Relaxed structures: I41md TaAs(103) on F-43m ZnS(110)

3 cells of TaAs(103) on 4 of ZnS(110), with [33-1] along [1-1-1]; the film is strained by +4.2% and −2.5% in the plane and −0.6% along its normal. The learned potential PET-MAD placed the film on the substrate, for up to three pairs of terminations. DFT then relaxed up to 6 Å on each side of the interface, with the rest of the substrate held and the rest of the film rigid, and the same atoms of each slab alone.

The interface (30 As, 40 S, 30 Ta and 40 Zn atoms), relaxed in r2SCAN+rVV10:
140
Lattice="7.595 5.3705 0 -7.595 5.3705 0 0 0 44.8" pbc="T T F"
S -3.799 4.121 7.146
S -0.002 4.121 7.146
S 3.796 4.121 7.146
S -0.002 9.491 7.146
Zn -1.902 3.067 7.711
Zn 1.896 3.067 7.711
Zn -1.902 8.438 7.711
Zn 1.896 8.438 7.711
Zn -3.796 5.366 9.086
Zn 0.002 5.366 9.086
Zn 3.799 5.366 9.086
Zn 0.002 10.737 9.086
S -1.898 1.343 9.187
S 1.9 1.343 9.187
S -1.898 6.714 9.187
S 1.9 6.714 9.187
S -3.796 4.047 11.044
S 0.001 4.047 11.044
S 3.799 4.047 11.044
S 0.001 9.418 11.044
Zn -1.898 2.696 11.094
Zn 1.9 2.696 11.094
Zn -1.898 8.066 11.094
Zn 1.9 8.066 11.094
Zn 0 0 12.964
S -1.899 1.343 12.964
S 1.899 1.343 12.964
Zn -3.798 5.37 12.964
Zn 0 5.37 12.964
Zn 3.798 5.371 12.964
S -1.899 6.713 12.964
S 1.899 6.713 12.964
Zn -1.899 2.685 14.863
Zn 1.899 2.685 14.863
S -3.798 4.028 14.863
S 0 4.028 14.863
S 3.798 4.028 14.863
Zn -1.899 8.056 14.863
Zn 1.899 8.056 14.863
S 0 9.398 14.863
Zn 0 0 16.762
S -1.899 1.343 16.762
S 1.899 1.343 16.762
Zn -3.798 5.37 16.762
Zn 0 5.37 16.762
Zn 3.798 5.371 16.762
S -1.899 6.713 16.762
S 1.899 6.713 16.762
Zn -1.899 2.685 18.661
Zn 1.899 2.685 18.661
S -3.798 4.028 18.661
S 0 4.028 18.661
S 3.798 4.028 18.661
Zn -1.899 8.056 18.661
Zn 1.899 8.056 18.661
S 0 9.398 18.661
Zn -3.816 5.412 20.505
S -1.889 6.694 20.528
S 5.701 6.693 20.528
S 1.889 1.364 20.599
Zn 0.021 5.353 20.581
Zn 3.785 5.361 20.567
S 1.888 6.716 20.582
Zn 0.004 10.734 20.563
Zn -1.83 2.77 22.336
S -3.84 3.933 22.269
S 0.106 4.03 22.506
S 3.821 4.014 22.491
Zn -1.897 7.981 22.465
Zn 1.803 8.078 22.484
S -0.08 9.411 22.489
Zn 1.947 2.644 22.566
Zn -3.717 5.216 24.116
Zn 3.855 5.654 24.077
Zn -0.167 0.2 24.213
S -1.873 6.542 24.225
S -1.894 1.655 24.305
S -5.691 6.498 24.421
Zn 0.026 5.305 24.484
S 1.836 6.834 24.458
As -3.752 3.995 26.259
As -3.615 7.707 26.432
As 3.933 5.651 26.512
As -0.358 4.016 26.787
As -0.401 0.335 26.92
Ta -5.385 5.906 26.987
Ta 2.142 7.502 26.993
As -0.409 7.599 26.953
Ta 2.237 3.965 27.28
Ta -2.186 2.224 27.517
Ta -2.222 5.781 27.626
Ta 5.442 3.954 27.779
As 1.78 9.362 28.823
As 1.748 5.821 28.938
As 1.749 2.156 28.958
Ta -0.033 0.378 29.521
As -2.599 3.974 29.476
Ta -0.046 4 29.486
As 4.993 5.832 29.537
Ta -0.033 7.601 29.546
As -2.611 7.529 29.563
Ta 3.186 3.995 30.199
Ta -4.412 5.75 30.194
Ta 3.176 7.595 30.182
As -0.452 2.199 31.422
As -0.452 5.779 31.422
As -0.452 9.36 31.422
As 2.766 2.198 32.076
As -4.829 3.988 32.076
Ta -2.238 3.998 32.095
As 2.766 5.779 32.076
Ta 5.357 5.788 32.095
Ta -2.238 7.578 32.095
Ta 0.957 3.996 32.732
Ta -6.638 5.786 32.732
Ta 0.957 7.576 32.732
As -2.639 2.203 34.008
As 4.956 3.993 34.008
As -2.639 5.783 34.008
As 0.494 2.204 34.57
As 0.494 5.784 34.57
As 0.494 9.365 34.57
Ta -4.466 3.992 34.692
Ta 3.129 5.782 34.692
Ta -4.466 7.572 34.692
Ta -1.315 3.992 35.505
Ta 6.28 5.783 35.505
Ta -1.315 7.573 35.505
As 2.506 3.992 36.623
As -5.089 5.782 36.623
As 2.506 7.572 36.623
Ta 0.774 2.201 37.005
Ta 0.774 5.781 37.005
Ta 0.774 9.362 37.005
Ta -3.425 3.993 37.303
Ta 4.17 5.783 37.303
Ta -3.425 7.574 37.303
As -1.607 2.204 37.682
As -1.607 5.785 37.682
As -1.607 9.365 37.682

The strained slab of I41md TaAs(103) alone (30 As and 30 Ta atoms), relaxed in r2SCAN+rVV10:
60
Lattice="7.595 5.3705 0 -7.595 5.3705 0 0 0 25.6" pbc="T T F"
As -3.705 3.963 7.084
As 3.89 5.753 7.084
As -3.705 7.543 7.084
As -0.343 0.383 7.667
As -0.343 3.963 7.667
As -0.343 7.543 7.667
Ta 2.256 3.963 7.995
Ta -5.339 5.753 7.995
Ta 2.256 7.543 7.995
Ta -2.191 2.173 8.425
Ta 5.404 3.963 8.425
Ta -2.191 5.753 8.425
As 1.733 2.173 9.749
As 1.733 5.753 9.749
As 1.733 9.333 9.749
Ta -0.06 0.383 10.319
As -2.617 3.963 10.306
Ta -0.06 3.963 10.319
As 4.978 5.753 10.306
As -2.617 7.543 10.306
Ta -0.06 7.543 10.319
Ta 3.171 3.963 10.986
Ta -4.424 5.753 10.986
Ta 3.171 7.543 10.986
As -0.473 2.171 12.221
As -0.473 5.752 12.221
As -0.473 9.332 12.221
As 2.745 2.17 12.875
As -4.85 3.96 12.875
Ta -2.259 3.97 12.895
As 2.745 5.75 12.875
Ta 5.336 5.76 12.895
Ta -2.259 7.55 12.895
Ta 0.936 3.968 13.531
Ta -6.659 5.758 13.531
Ta 0.936 7.548 13.531
As -2.66 2.175 14.807
As 4.935 3.965 14.807
As -2.66 5.755 14.807
As 0.473 2.176 15.369
As 0.472 5.756 15.369
As 0.472 9.337 15.369
Ta -4.487 3.964 15.491
Ta 3.108 5.754 15.491
Ta -4.487 7.544 15.491
Ta -1.336 3.964 16.304
Ta 6.259 5.755 16.304
Ta -1.336 7.545 16.304
As 2.485 3.964 17.423
As -5.11 5.754 17.423
As 2.485 7.544 17.423
Ta 0.753 2.173 17.804
Ta 0.753 5.753 17.804
Ta 0.753 9.334 17.804
Ta -3.446 3.965 18.102
Ta 4.149 5.755 18.102
Ta -3.446 7.545 18.102
As -1.628 2.176 18.481
As -1.628 5.757 18.481
As -1.628 9.337 18.481
